Relaxed surfaces of Ta2C (P-3m1)

Miller indices refer to the conventional cell with roughly a = 3.1 Å, c = 4.9 Å. A slab's termination, or an adsorbate's site, needn't be the most stable one. Unless it was free, the lattice is the bulk crystal's, which may come from another functional.

A (01-11) slab (6 C and 12 Ta atoms), relaxed in r2SCAN:
18
Lattice="3.1103 0 0 -1.5551 5.6289 0 0 0 27.1038" pbc="T T F"
C 1.557 5.606 7.515
Ta 0.002 4.114 7.581
Ta 1.557 1.454 7.86
Ta 1.557 5.387 9.835
C 1.556 1.292 10.003
Ta 0.001 2.827 10.192
Ta 1.556 1.054 12.171
C 0 2.583 12.367
Ta 1.555 4.113 12.562
Ta 0 2.332 14.541
C 1.555 3.862 14.736
Ta -0.001 5.391 14.933
Ta 1.555 3.617 16.912
C -0.001 5.153 17.101
Ta -0.001 1.058 17.269
Ta -0.001 4.991 19.244
Ta 1.553 2.331 19.523
C -0.002 0.838 19.589

A (01-11) slab with Ta4 beyond the crystal's formula (8 C and 20 Ta atoms), relaxed in r2SCAN:
28
Lattice="3.1103 0 0 0 11.2578 0 0 0 24.7386" pbc="T T F"
C 0 11.231 7.506
Ta 1.555 9.71 7.594
Ta 0 4.171 7.691
Ta 1.555 1.45 7.859
Ta 0 7.204 7.865
Ta 1.555 5.401 9.801
Ta 0 11.01 9.834
C 1.555 1.287 9.991
C 0 6.951 10.017
Ta 0 2.827 10.192
Ta 1.555 8.451 10.222
Ta 1.555 1.048 12.158
Ta 0 6.669 12.169
C 0 2.578 12.356
C 1.555 8.207 12.382
Ta 1.555 4.115 12.57
Ta 0 9.737 12.581
Ta 0 2.334 14.516
Ta 1.555 7.958 14.547
C 1.555 3.833 14.721
C 0 9.498 14.747
Ta 0 5.384 14.938
Ta 1.555 11.032 14.905
Ta 1.555 3.581 16.873
Ta 0 9.335 16.879
Ta 1.555 6.614 17.048
Ta 0 1.075 17.145
C 1.555 10.812 17.233
